Relaxed structures: Pm-3m KMgF3(110) on Fm-3m CaF2(110)

1 cell of KMgF3(110) on 1 of CaF2(110), with [001] along [1-10]; the film is strained by −2.9% and −2.9% in the plane and +2.1% along its normal. The learned potential PET-MAD placed the film on the substrate, for up to three pairs of terminations. DFT then relaxed up to 6 Å on each side of the interface, with the rest of the substrate held and the rest of the film rigid, and the same atoms of each slab alone.

The interface (10 Ca, 41 F, 7 K and 7 Mg atoms), relaxed in r2SCAN+rVV10:
65
Lattice="3.8374 0 0 0 5.4269 0 0 0 53.76" pbc="T T F"
F 0.003 1.426 7.332
F 0.003 4 7.34
Ca 1.921 2.713 7.52
Ca 0.001 0 9.191
F 1.921 1.349 9.294
F 1.921 4.078 9.296
F 0.001 1.355 11.178
Ca 1.919 2.713 11.214
F 0.001 4.071 11.179
Ca 0 0 13.108
F 1.919 1.357 13.108
F 1.919 4.07 13.108
F 0 1.357 15.026
Ca 1.919 2.713 15.026
F 0 4.07 15.026
Ca 0 0 16.945
F 1.919 1.357 16.945
F 1.919 4.07 16.945
F 0 1.357 18.864
Ca 1.919 2.713 18.864
F 0 4.07 18.864
F 1.918 1.349 20.793
F 1.918 4.064 20.781
Ca 3.837 5.419 20.764
F 0 1.356 22.701
Ca 1.919 2.703 22.75
F 0.001 4.049 22.658
Ca 3.837 5.404 24.501
F 1.92 4.116 24.551
F 1.919 1.365 24.76
F 0.006 4.733 26.643
K 1.926 3.1 27.032
F 1.927 0.618 27.953
Mg 0.008 0.386 28.208
F 0.009 1.965 29.261
F 0.009 4.605 29.612
Mg 0.009 3.127 30.867
F 1.928 3.104 30.941
K 1.928 0.421 30.964
F 0.009 1.728 32.283
F 0.009 4.448 32.359
Mg 0.009 0.403 33.758
F 1.928 0.403 33.758
K 1.928 3.116 33.758
F 0.009 1.759 35.184
F 0.009 4.473 35.184
K 1.928 0.403 36.611
Mg 0.009 3.116 36.611
F 1.928 3.116 36.611
F 0.009 1.759 38.037
F 0.009 4.473 38.037
Mg 0.009 0.403 39.463
F 1.928 0.403 39.463
K 1.928 3.116 39.463
F 0.009 1.759 40.889
F 0.009 4.473 40.889
K 1.928 0.428 42.297
Mg 0.011 3.121 42.332
F 1.929 3.111 42.322
F 0.008 4.558 43.653
F 0.008 1.847 43.858
Mg 0.01 0.346 45.129
F 1.928 0.649 45.282
K 1.927 3.23 45.353
F 0.007 4.427 46.419

The strained slab of Pm-3m KMgF3(110) alone (21 F, 7 K and 7 Mg atoms), relaxed in r2SCAN+rVV10:
35
Lattice="3.8374 0 0 0 5.4269 0 0 0 33.6" pbc="T T F"
F 0.01 4.401 7.005
K 1.929 3.212 8.049
F 1.929 0.626 8.135
Mg 0.01 0.331 8.278
F 0.01 1.843 9.54
F 0.01 4.56 9.77
K 1.929 0.415 11.114
Mg 0.011 3.11 11.073
F 1.93 3.103 11.087
F 0.011 1.733 12.491
F 0.011 4.443 12.541
Mg 0.011 0.393 13.947
F 1.93 0.393 13.947
K 1.93 3.107 13.947
F 0.011 1.75 15.373
F 0.011 4.463 15.373
K 1.93 0.393 16.799
Mg 0.011 3.107 16.799
F 1.93 3.107 16.799
F 0.011 1.75 18.225
F 0.011 4.463 18.225
Mg 0.011 0.393 19.651
F 1.93 0.393 19.651
K 1.93 3.107 19.651
F 0.011 1.75 21.078
F 0.011 4.463 21.078
K 1.93 0.419 22.485
Mg 0.012 3.111 22.52
F 1.93 3.101 22.511
F 0.009 4.548 23.841
F 0.01 1.838 24.046
Mg 0.012 0.336 25.317
F 1.93 0.639 25.471
K 1.929 3.22 25.542
F 0.009 4.418 26.607
